Relaxed structures from a DFT study of Sb on Ru's site at the top of the slip by 1/3[1-100] on (0001) in Ru (P63/mmc)

They can include metastable forms and reference structures, such as a clean host or a free molecule. Learned potentials proposed many of the starting structures, and made any amorphous part.

A guest at one site (Ru119Sb), relaxed in r2SCAN with the slip held:
120
Lattice="8.1128 -4.6839 0 0 9.3679 0 0 0.8743 21.4274" pbc="T T T"
Ru 5.41 -1.563 0.982
Ru 1.352 0.778 0.988
Ru 4.057 0.778 0.988
Ru 6.763 0.78 0.986
Ru -0.001 3.122 0.993
Ru 2.704 3.126 0.982
Ru 5.409 3.122 0.993
Ru 8.111 3.121 0.982
Ru 1.351 5.467 0.987
Ru 4.058 5.467 0.987
Ru 6.759 5.464 0.986
Ru 2.704 7.808 0.992
Ru 8.109 -3.12 3.115
Ru 4.055 -0.787 3.12
Ru 6.768 -0.786 3.135
Ru 2.704 1.563 3.134
Ru 5.412 1.564 3.115
Ru 8.112 1.563 3.128
Ru 1.342 3.907 3.114
Ru 4.067 3.907 3.114
Ru 6.754 3.898 3.135
Ru 5.409 6.247 3.128
Ru 2.704 6.252 3.13
Ru 1.353 8.58 3.12
Ru 5.409 -1.559 5.24
Ru 1.336 0.766 5.214
Ru 4.073 0.766 5.214
Ru 6.759 0.776 5.24
Ru 2.704 3.161 5.191
Ru 1.35 5.463 5.24
Ru 4.059 5.463 5.24
Ru 6.763 5.46 5.24
Ru 0 7.809 5.24
Ru 0.013 3.119 5.264
Ru 5.395 3.119 5.264
Ru 2.704 7.812 5.252
Ru 8.105 1.568 7.328
Ru 2.704 6.242 7.327
Ru 5.416 6.252 7.328
Ru 8.011 -3.128 7.361
Ru 4.082 -0.854 7.399
Ru 6.76 -0.787 7.356
Sb 2.704 1.577 7.425
Ru 5.51 1.556 7.361
Ru 6.762 3.897 7.356
Ru 1.306 3.974 7.395
Ru 4.103 3.974 7.395
Ru 1.327 8.514 7.399
Ru 6.77 -3.023 9.678
Ru 2.704 -0.708 9.708
Ru 5.417 -0.685 9.685
Ru 8.098 -0.688 9.68
Ru 1.308 1.656 9.716
Ru 4.1 1.656 9.716
Ru 6.752 1.661 9.678
Ru 2.704 3.991 9.672
Ru 5.424 3.996 9.68
Ru 8.105 3.999 9.685
Ru 1.365 6.345 9.653
Ru 4.044 6.345 9.653
Ru 5.404 -2.251 11.778
Ru 8.108 -2.244 11.778
Ru 1.351 0.088 11.794
Ru 4.058 0.088 11.794
Ru 6.762 0.096 11.788
Ru 2.704 2.438 11.776
Ru 5.413 2.44 11.778
Ru 1.353 4.78 11.773
Ru 4.056 4.78 11.773
Ru 6.76 4.78 11.788
Ru 0.004 7.117 11.778
Ru 2.704 7.117 11.768
Ru 6.759 -3.028 13.895
Ru 2.704 -0.691 13.904
Ru 5.409 -0.689 13.894
Ru 1.355 1.656 13.901
Ru 4.053 1.656 13.901
Ru 6.763 1.656 13.895
Ru 0.003 3.999 13.898
Ru 2.704 3.996 13.89
Ru 5.405 3.999 13.898
Ru 1.352 6.338 13.894
Ru 4.056 6.338 13.894
Ru 0 8.679 13.894
Ru 5.408 -2.248 16.039
Ru 8.111 -2.247 16.033
Ru 1.351 0.093 16.039
Ru 4.057 0.093 16.039
Ru 6.76 0.093 16.037
Ru 2.704 2.436 16.039
Ru 5.41 2.437 16.033
Ru 1.351 4.778 16.037
Ru 4.057 4.778 16.037
Ru 6.761 4.777 16.037
Ru 0 7.12 16.039
Ru 2.704 7.119 16.037
Ru 6.762 -3.029 18.167
Ru 2.704 -0.686 18.168
Ru 5.409 -0.687 18.165
Ru 1.353 1.656 18.162
Ru 4.055 1.656 18.162
Ru 6.759 1.655 18.167
Ru 0.001 3.996 18.166
Ru 2.704 3.998 18.155
Ru 5.407 3.996 18.166
Ru 1.351 6.339 18.166
Ru 4.058 6.339 18.166
Ru 0 8.681 18.165
Ru 5.409 -2.248 20.285
Ru 1.352 0.094 20.284
Ru 4.056 0.094 20.284
Ru 6.763 0.093 20.285
Ru 0.002 2.436 20.281
Ru 2.704 2.437 20.301
Ru 5.406 2.436 20.281
Ru 1.353 4.775 20.284
Ru 4.056 4.775 20.284
Ru 6.759 4.777 20.285
Ru -0.001 7.12 20.285
Ru 2.704 7.121 20.279

A guest at one site (Ru119Sb), relaxed in r2SCAN with the slip held:
120
Lattice="8.1128 -4.6839 0 0 9.3679 0 0 0.8743 21.4274" pbc="T T T"
Ru 5.405 -1.559 0.987
Ru 8.111 -1.55 0.975
Ru 1.352 0.779 1.001
Ru 4.064 0.777 0.975
Ru 6.758 0.779 0.981
Ru 2.706 3.134 0.975
Ru 5.412 3.125 0.987
Ru 8.103 3.117 0.974
Ru 1.352 5.462 0.988
Ru 4.059 5.463 0.981
Ru 6.753 5.46 0.975
Ru 2.715 7.801 0.974
Ru 8.095 -3.115 3.075
Ru 4.058 -0.779 3.129
Ru 6.755 -0.778 3.123
Ru 2.722 1.569 3.075
Ru 5.407 1.561 3.127
Ru 8.108 1.558 3.117
Ru 1.352 3.905 3.124
Ru 4.062 3.906 3.123
Ru 6.759 3.905 3.129
Ru 2.709 6.242 3.117
Ru 5.41 6.245 3.127
Ru 1.352 8.568 3.077
Ru 8.099 -1.511 5.249
Ru 8.082 3.085 5.25
Ru 2.718 3.173 5.249
Ru 1.352 5.47 5.231
Ru 2.735 7.769 5.25
Ru 5.411 -1.56 5.252
Ru 4.087 0.769 5.269
Ru 6.755 0.779 5.251
Ru 5.406 3.124 5.252
Ru 4.062 5.463 5.251
Ru 6.73 5.453 5.269
Sb 1.352 0.773 5.354
Ru 1.352 3.929 7.338
Ru 0.014 6.223 7.34
Ru 2.691 6.223 7.34
Ru 4.045 -0.794 7.367
Ru 6.748 -0.757 7.354
Ru 5.4 1.568 7.367
Ru 4.069 3.927 7.354
Ru 6.772 3.89 7.367
Ru 5.418 6.252 7.367
Ru 8.036 -3.062 7.484
Ru 2.781 1.622 7.484
Ru 1.352 8.45 7.508
Ru 1.352 6.377 9.65
Ru 6.741 -3.036 9.697
Ru 2.736 -0.67 9.704
Ru 5.399 -0.687 9.671
Ru 1.352 1.61 9.669
Ru 4.076 1.647 9.697
Ru 6.77 1.655 9.669
Ru 0.013 3.992 9.657
Ru 2.691 3.992 9.657
Ru 5.419 3.997 9.671
Ru 8.082 4.014 9.704
Ru 4.047 6.339 9.669
Ru 5.398 -2.246 11.784
Ru 1.352 0.094 11.788
Ru 4.066 0.098 11.794
Ru 6.768 0.089 11.764
Ru 0.003 2.437 11.778
Ru 2.701 2.437 11.778
Ru 5.419 2.438 11.784
Ru 8.111 2.433 11.777
Ru 1.352 4.778 11.759
Ru 4.05 4.773 11.764
Ru 6.751 4.782 11.794
Ru 2.706 7.117 11.777
Ru 6.762 -3.026 13.893
Ru 2.706 -0.689 13.898
Ru 5.413 -0.685 13.894
Ru 1.352 1.654 13.896
Ru 4.055 1.658 13.893
Ru 6.762 1.65 13.892
Ru 0.003 4.001 13.89
Ru 2.701 4.001 13.89
Ru 5.404 3.999 13.894
Ru 8.111 3.995 13.898
Ru 1.352 6.336 13.889
Ru 4.055 6.334 13.892
Ru 5.408 -2.249 16.033
Ru 1.352 0.093 16.031
Ru 4.057 0.094 16.034
Ru 6.762 0.093 16.032
Ru 0 2.436 16.03
Ru 2.705 2.436 16.03
Ru 5.41 2.435 16.033
Ru 8.112 2.436 16.033
Ru 1.352 4.778 16.032
Ru 4.055 4.777 16.032
Ru 6.76 4.778 16.034
Ru 2.705 7.12 16.033
Ru 6.764 -3.03 18.159
Ru 2.705 -0.686 18.158
Ru 5.407 -0.686 18.161
Ru 1.352 1.655 18.168
Ru 4.053 1.654 18.159
Ru 6.76 1.655 18.164
Ru 0.001 3.997 18.157
Ru 2.703 3.997 18.157
Ru 5.41 3.998 18.161
Ru 1.352 6.337 18.159
Ru 4.057 6.339 18.164
Ru 0 8.682 18.158
Ru 5.408 -2.248 20.278
Ru 1.352 0.094 20.286
Ru 4.055 0.095 20.287
Ru 6.761 0.094 20.276
Ru 0.002 2.436 20.285
Ru 2.702 2.436 20.285
Ru 5.409 2.436 20.278
Ru 8.112 2.435 20.277
Ru 1.352 4.775 20.287
Ru 4.056 4.777 20.276
Ru 6.762 4.779 20.287
Ru 2.705 7.119 20.277

A guest at one site (Ru119Sb), relaxed in r2SCAN with the slip held:
120
Lattice="8.1128 -4.6839 0 0 9.3679 0 0 0.8743 21.4274" pbc="T T T"
Ru 1.321 0.763 0.927
Ru 4.088 0.763 0.927
Ru 2.704 3.158 0.93
Ru 5.412 -1.563 0.982
Ru 8.11 -1.56 0.987
Ru 6.762 0.779 0.98
Ru 5.412 3.124 0.987
Ru 8.109 3.121 0.982
Ru 1.352 5.469 0.98
Ru 4.057 5.469 0.98
Ru 6.76 5.463 0.98
Ru 2.704 7.801 0.984
Ru 8.056 -3.109 3.141
Ru 4.074 -0.835 3.138
Ru 6.759 -0.779 3.142
Sb 2.704 1.558 3.117
Ru 5.465 1.575 3.141
Ru 1.312 3.946 3.138
Ru 4.096 3.946 3.138
Ru 6.763 3.905 3.142
Ru 0 6.244 3.141
Ru 2.704 6.242 3.138
Ru 5.408 6.244 3.141
Ru 1.335 8.533 3.138
Ru 5.413 -1.563 5.27
Ru 1.334 0.764 5.327
Ru 4.075 0.764 5.327
Ru 6.763 0.776 5.273
Ru 0 3.127 5.27
Ru 2.704 3.146 5.317
Ru 5.409 3.127 5.27
Ru 8.109 3.121 5.27
Ru 1.355 5.473 5.269
Ru 4.054 5.473 5.269
Ru 6.758 5.46 5.273
Ru 2.704 7.804 5.264
Ru 8.092 -3.119 7.386
Ru 4.065 -0.797 7.392
Ru 6.758 -0.789 7.366
Ru 2.704 1.571 7.366
Ru 5.429 1.565 7.386
Ru 8.109 1.555 7.368
Ru 1.352 3.922 7.389
Ru 4.057 3.922 7.389
Ru 6.763 3.895 7.366
Ru 5.412 6.239 7.368
Ru 2.704 6.253 7.361
Ru 1.343 8.571 7.392
Ru 6.75 -3.026 9.68
Ru 2.704 -0.692 9.677
Ru 5.412 -0.677 9.677
Ru 8.11 -0.693 9.677
Ru 1.356 1.651 9.676
Ru 4.053 1.651 9.676
Ru 6.771 1.658 9.68
Ru 2.704 3.987 9.67
Ru 5.411 3.99 9.677
Ru 8.109 4.007 9.677
Ru 1.347 6.343 9.667
Ru 4.061 6.343 9.667
Ru 5.407 -2.247 11.775
Ru 1.353 0.093 11.778
Ru 4.055 0.093 11.778
Ru 6.764 0.095 11.778
Ru 0.002 2.434 11.774
Ru 2.704 2.435 11.773
Ru 5.407 2.434 11.774
Ru 1.352 4.778 11.771
Ru 4.056 4.778 11.771
Ru 6.758 4.779 11.778
Ru 0.002 7.121 11.775
Ru 2.704 7.118 11.773
Ru 6.761 -3.028 13.888
Ru 2.704 -0.688 13.889
Ru 5.409 -0.687 13.888
Ru 1.354 1.655 13.888
Ru 4.055 1.655 13.888
Ru 6.761 1.656 13.888
Ru 0.003 3.997 13.887
Ru 2.704 3.998 13.883
Ru 5.406 3.997 13.887
Ru 1.352 6.339 13.888
Ru 4.057 6.339 13.888
Ru 0 8.681 13.888
Ru 5.409 -2.248 16.029
Ru 1.352 0.094 16.026
Ru 4.056 0.094 16.026
Ru 6.763 0.092 16.028
Ru 0.002 2.437 16.026
Ru 2.704 2.435 16.04
Ru 5.407 2.437 16.026
Ru 1.352 4.777 16.025
Ru 4.057 4.777 16.025
Ru 6.759 4.776 16.028
Ru 0 7.12 16.029
Ru 2.704 7.121 16.026
Ru 6.76 -3.029 18.155
Ru 2.704 -0.686 18.159
Ru 5.41 -0.687 18.157
Ru 1.351 1.654 18.158
Ru 4.057 1.654 18.158
Ru 6.762 1.655 18.155
Ru 0.002 3.997 18.16
Ru 2.704 3.998 18.156
Ru 5.406 3.997 18.16
Ru 8.112 3.996 18.157
Ru 1.352 6.34 18.156
Ru 4.057 6.34 18.156
Ru 5.409 -2.248 20.275
Ru 8.103 -2.243 20.268
Ru 1.353 0.082 20.27
Ru 4.055 0.082 20.27
Ru 6.764 0.091 20.281
Ru 2.704 2.438 20.291
Ru 5.419 2.441 20.268
Ru 1.342 4.783 20.268
Ru 4.067 4.783 20.268
Ru 6.757 4.775 20.281
Ru 0 7.12 20.275
Ru 2.704 7.123 20.279

A guest at one site (Ru119Sb), relaxed in r2SCAN with the slip held:
120
Lattice="8.1128 -4.6839 0 0 9.3679 0 0 0.8743 21.4274" pbc="T T T"
Ru 5.411 -1.564 0.994
Ru 8.097 -1.503 0.994
Sb 1.352 0.781 0.997
Ru 4.118 0.766 0.994
Ru 6.762 0.781 0.994
Ru 5.406 3.12 0.994
Ru 8.072 3.079 0.994
Ru 2.72 3.181 0.994
Ru 6.7 5.45 0.994
Ru 1.352 5.469 0.995
Ru 4.055 5.465 0.994
Ru 2.745 7.763 0.994
Ru 1.352 3.907 3.149
Ru 8.085 -3.108 3.203
Ru 4.056 -0.78 3.15
Ru 6.757 -0.78 3.152
Ru 2.732 1.576 3.203
Ru 5.411 1.562 3.155
Ru 8.111 1.559 3.155
Ru 4.06 3.904 3.152
Ru 6.761 3.904 3.15
Ru 2.706 6.243 3.155
Ru 5.406 6.246 3.155
Ru 1.352 8.552 3.206
Ru 5.406 -1.559 5.264
Ru 1.352 0.78 5.269
Ru 4.062 0.775 5.28
Ru 6.761 0.778 5.271
Ru 0 3.136 5.275
Ru 2.705 3.136 5.275
Ru 5.411 3.125 5.264
Ru 8.102 3.115 5.282
Ru 1.352 5.465 5.262
Ru 4.057 5.462 5.271
Ru 6.755 5.459 5.28
Ru 2.715 7.799 5.282
Ru 8.111 -3.112 7.374
Ru 4.05 -0.777 7.371
Ru 6.757 -0.783 7.372
Ru 2.706 1.572 7.374
Ru 5.411 1.559 7.371
Ru 8.112 1.555 7.373
Ru 1.352 3.902 7.36
Ru 4.06 3.901 7.372
Ru 6.767 3.907 7.371
Ru 2.705 6.239 7.373
Ru 5.406 6.242 7.371
Ru 1.352 8.582 7.375
Ru 6.758 -3.029 9.669
Ru 2.704 -0.685 9.674
Ru 5.41 -0.687 9.668
Ru 1.352 1.644 9.67
Ru 4.059 1.655 9.669
Ru 6.761 1.658 9.672
Ru 0 3.996 9.666
Ru 2.704 3.996 9.666
Ru 5.407 3.996 9.668
Ru 1.352 6.344 9.668
Ru 4.056 6.342 9.672
Ru 0 8.683 9.674
Ru 5.41 -2.248 11.769
Ru 1.352 0.094 11.771
Ru 4.057 0.094 11.77
Ru 6.763 0.093 11.767
Ru 0.002 2.436 11.765
Ru 2.703 2.436 11.765
Ru 5.407 2.436 11.769
Ru 1.352 4.778 11.766
Ru 4.054 4.777 11.767
Ru 6.761 4.778 11.77
Ru 0 7.119 11.77
Ru 2.704 7.119 11.77
Ru 6.763 -3.03 13.88
Ru 2.705 -0.686 13.881
Ru 5.408 -0.686 13.881
Ru 1.352 1.656 13.897
Ru 4.054 1.654 13.88
Ru 6.76 1.655 13.883
Ru 0.002 3.996 13.879
Ru 2.702 3.996 13.879
Ru 5.41 3.998 13.881
Ru 1.352 6.337 13.881
Ru 4.057 6.339 13.883
Ru -0.001 8.682 13.881
Ru 5.407 -2.249 16.022
Ru 1.352 0.091 16.024
Ru 4.055 0.095 16.03
Ru 6.76 0.095 16.022
Ru 0 2.437 16.025
Ru 2.705 2.437 16.025
Ru 5.41 2.435 16.022
Ru 8.112 2.434 16.023
Ru 1.352 4.779 16.027
Ru 4.057 4.779 16.022
Ru 6.762 4.779 16.03
Ru 2.705 7.118 16.023
Ru 6.752 -3.036 18.143
Ru 2.716 -0.693 18.145
Ru 4.065 1.648 18.143
Ru 0.001 4.009 18.143
Ru 2.703 4.009 18.143
Ru 8.102 3.991 18.145
Ru 5.406 -0.686 18.159
Ru 1.352 1.654 18.164
Ru 6.761 1.655 18.155
Ru 5.411 3.998 18.159
Ru 1.352 6.337 18.158
Ru 4.057 6.339 18.155
Ru 8.084 -2.232 20.224
Ru 1.352 0.061 20.225
Ru 2.733 2.452 20.224
Ru 5.407 -2.246 20.275
Ru 4.058 0.093 20.284
Ru 6.757 0.094 20.275
Ru 5.41 2.438 20.275
Ru 1.352 4.78 20.28
Ru 4.06 4.778 20.275
Ru 6.759 4.777 20.284
Ru 0.001 7.116 20.274
Ru 2.703 7.116 20.274

A guest at one site (Ru119Sb), relaxed in r2SCAN with the slip held:
120
Lattice="8.1128 -4.6839 0 0 9.3679 0 0 0.8743 21.4274" pbc="T T T"
Ru 5.405 -1.558 1.001
Ru 8.112 -1.548 1.015
Ru 1.352 0.78 0.993
Ru 4.067 0.775 1.017
Ru 6.76 0.78 1.006
Ru 2.705 3.136 1.015
Ru 5.412 3.126 1.001
Ru 8.101 3.115 1.016
Ru 1.352 5.461 1.001
Ru 4.057 5.464 1.006
Ru 6.75 5.459 1.017
Ru 2.716 7.799 1.016
Ru 4.053 -0.781 3.145
Ru 0.001 1.563 3.146
Ru 2.704 1.563 3.146
Ru 8.111 1.559 3.15
Ru 1.352 3.903 3.144
Ru 6.764 3.903 3.145
Ru 2.706 6.243 3.15
Ru 1.352 8.587 3.148
Ru 6.759 -0.778 3.15
Ru 5.41 1.56 3.152
Ru 4.058 3.906 3.15
Ru 5.407 6.244 3.152
Ru 5.408 -1.56 5.263
Ru 8.112 -1.561 5.263
Ru 1.352 0.784 5.256
Ru 4.052 0.778 5.267
Ru 6.76 0.782 5.262
Ru 2.705 3.123 5.263
Ru 5.409 3.124 5.263
Ru 1.352 5.463 5.263
Ru 4.057 5.466 5.262
Ru 6.765 5.462 5.267
Ru 0.002 7.806 5.267
Ru 2.702 7.806 5.267
Ru 8.106 -3.118 7.368
Ru 4.056 -0.786 7.362
Ru 6.761 -0.777 7.361
Ru 2.711 1.566 7.368
Ru 5.402 1.56 7.363
Ru 1.352 3.902 7.358
Ru 4.056 3.907 7.361
Ru 6.761 3.898 7.362
Ru 0.005 6.241 7.363
Ru 2.7 6.241 7.363
Ru 5.415 6.244 7.363
Ru 1.352 8.596 7.37
Ru 6.76 -3.032 9.659
Ru 2.704 -0.684 9.658
Ru 5.406 -0.682 9.66
Ru 1.352 1.647 9.672
Ru 4.057 1.652 9.659
Ru 6.76 1.657 9.662
Ru 0.002 3.994 9.653
Ru 2.703 3.994 9.653
Ru 5.411 4.002 9.66
Ru 1.352 6.34 9.659
Ru 4.057 6.341 9.662
Ru 0 8.684 9.658
Ru 5.408 -2.247 11.759
Ru 1.352 0.09 11.766
Ru 4.057 0.095 11.764
Ru 6.761 0.093 11.757
Ru 0.001 2.436 11.762
Ru 2.703 2.436 11.762
Ru 5.409 2.437 11.759
Ru 1.352 4.78 11.76
Ru 4.056 4.777 11.757
Ru 6.76 4.779 11.764
Ru 0 7.119 11.76
Ru 2.704 7.119 11.76
Ru 6.751 -3.034 13.866
Ru 2.717 -0.692 13.869
Ru 5.406 -0.684 13.88
Ru 4.066 1.65 13.866
Ru 1.352 1.652 13.891
Ru 6.76 1.653 13.873
Ru 0.001 4.01 13.865
Ru 2.703 4.01 13.865
Ru 5.411 4 13.88
Ru 8.1 3.992 13.869
Ru 1.352 6.334 13.882
Ru 4.057 6.337 13.873
Ru 5.407 -2.247 16.019
Ru 8.081 -2.231 15.962
Ru 1.352 0.058 15.964
Ru 4.059 0.093 16.026
Ru 6.758 0.095 16.023
Ru 5.41 2.437 16.019
Ru 2.736 2.453 15.962
Ru 1.352 4.783 16.025
Ru 4.059 4.779 16.023
Ru 6.758 4.776 16.026
Ru 0 7.116 16.02
Ru 2.704 7.116 16.02
Ru 6.706 -3.043 18.165
Ru 2.743 -0.727 18.167
Ru 5.411 -0.69 18.167
Ru 8.098 -0.634 18.164
Ru 4.111 1.641 18.165
Sb 1.352 1.656 18.155
Ru 6.762 1.655 18.165
Ru 5.406 3.994 18.167
Ru 8.074 3.957 18.167
Ru 2.719 4.05 18.164
Ru 1.352 6.345 18.167
Ru 4.055 6.339 18.165
Ru 5.406 -2.247 20.303
Ru 4.058 0.093 20.297
Ru 6.758 0.096 20.301
Ru 5.411 2.437 20.303
Ru 1.352 4.782 20.296
Ru 4.06 4.78 20.301
Ru 6.759 4.777 20.297
Ru 0 7.115 20.303
Ru 2.704 7.115 20.303
Ru 8.086 -2.233 20.356
Ru 1.352 0.063 20.357
Ru 2.731 2.451 20.356
